Relaxed structures from a DFT study of a free-standing (100) film of 6 cation layers cut from antipolar orthorhombic (Pbca) HfO2; indexed on a 10.0 × 5.2 × 5.0 Å cell, bare

They can include metastable forms, forms that only their symmetry keeps from distorting, and reference structures, such as a clean host or a free molecule. Many lattices were held, and may come from another functional. Learned potentials proposed many of the starting structures, and made any amorphous part.

A film (12 Hf and 24 O atoms), relaxed in r2SCAN+rVV10:
36
Lattice="5.0416 0 0 0 5.2154 0 0 0 28.1" pbc="T T F"
O 2.049 3.393 6.978
O 4.569 4.426 6.979
Hf 3.709 2.944 7.96
Hf 1.188 4.874 7.961
O 2.497 1.195 8.773
O 5.018 1.409 8.774
O 0.04 3.894 9.385
O 2.561 3.925 9.385
Hf 3.8 0.228 10.209
Hf 1.279 2.376 10.209
O 0.644 0.651 11.15
O 3.164 1.952 11.15
O 0.665 3.244 11.969
O 3.186 4.574 11.969
Hf 3.812 2.802 12.902
Hf 1.292 5.018 12.902
O 5.035 1.24 13.814
O 2.514 1.363 13.814
O 2.533 3.848 14.286
O 0.012 3.971 14.286
Hf 3.756 0.194 15.198
Hf 1.235 2.41 15.198
O 1.862 0.637 16.131
O 4.383 1.967 16.131
O 1.883 3.259 16.95
O 4.404 4.561 16.95
Hf 3.769 2.836 17.891
Hf 1.248 4.983 17.891
O 2.487 1.286 18.715
O 5.007 1.318 18.715
O 0.03 3.803 19.326
O 2.551 4.017 19.327
Hf 3.859 0.337 20.139
Hf 1.339 2.267 20.14
O 0.479 0.785 21.121
O 2.999 1.818 21.122

A film (12 Hf and 24 O atoms), relaxed in r2SCAN+rVV10:
36
Lattice="5.0416 0 0 0 5.2154 0 0 0 28.5" pbc="T T F"
O 4.835 1.785 6.995
O 2.299 4.265 7.225
Hf 1.021 0.496 7.903
Hf 3.63 3.012 8.134
O 4.878 4.47 8.889
O 2.469 1.42 8.989
O 4.928 1.847 9.513
O 2.605 3.929 9.859
Hf 3.846 0.259 10.54
Hf 1.412 2.504 10.659
O 0.674 0.563 11.473
O 3.104 1.849 11.613
O 0.586 3.28 12.296
O 3.191 4.554 12.347
Hf 3.803 2.818 13.299
Hf 1.308 5.056 13.256
O 0.004 1.258 14.18
O 2.514 1.371 14.217
O 2.531 3.855 14.67
O 0.025 3.982 14.651
Hf 3.765 0.198 15.572
Hf 1.237 2.419 15.588
O 1.87 0.643 16.519
O 4.387 1.973 16.507
O 1.891 3.265 17.337
O 4.413 4.564 17.325
Hf 3.776 2.843 18.272
Hf 1.255 4.992 18.273
O 2.495 1.294 19.099
O 5.015 1.325 19.095
O 0.037 3.809 19.707
O 2.56 4.024 19.708
Hf 3.867 0.345 20.521
Hf 1.347 2.275 20.521
O 0.487 0.793 21.502
O 3.007 1.826 21.505

A film (12 Hf and 24 O atoms), relaxed in r2SCAN+rVV10:
36
Lattice="5.0416 0 0 0 5.2154 0 0 0 28.2" pbc="T T F"
O 2.061 3.412 7.019
O 4.582 4.448 7.02
Hf 3.723 2.965 8
Hf 1.202 4.894 8
O 2.511 1.214 8.812
O 5.032 1.429 8.813
O 0.055 3.913 9.425
O 2.575 3.945 9.425
Hf 3.815 0.248 10.247
Hf 1.294 2.395 10.247
O 0.66 0.669 11.187
O 3.181 1.973 11.187
O 0.682 3.263 12.008
O 3.202 4.595 12.008
Hf 3.827 2.822 12.938
Hf 1.307 5.037 12.939
O 0.007 1.259 13.849
O 2.528 1.384 13.849
O 2.548 3.868 14.322
O 0.028 3.99 14.322
Hf 3.771 0.214 15.233
Hf 1.25 2.428 15.233
O 1.877 0.656 16.167
O 4.398 1.987 16.167
O 1.909 3.273 16.98
O 4.43 4.585 16.98
Hf 3.793 2.859 17.929
Hf 1.272 4.999 17.929
O 0.078 1.347 18.745
O 2.599 1.295 18.745
O 2.503 3.91 19.375
O 5.024 3.948 19.375
Hf 3.743 0.349 20.181
Hf 1.222 2.293 20.181
O 2.12 0.84 21.181
O 4.641 1.803 21.181
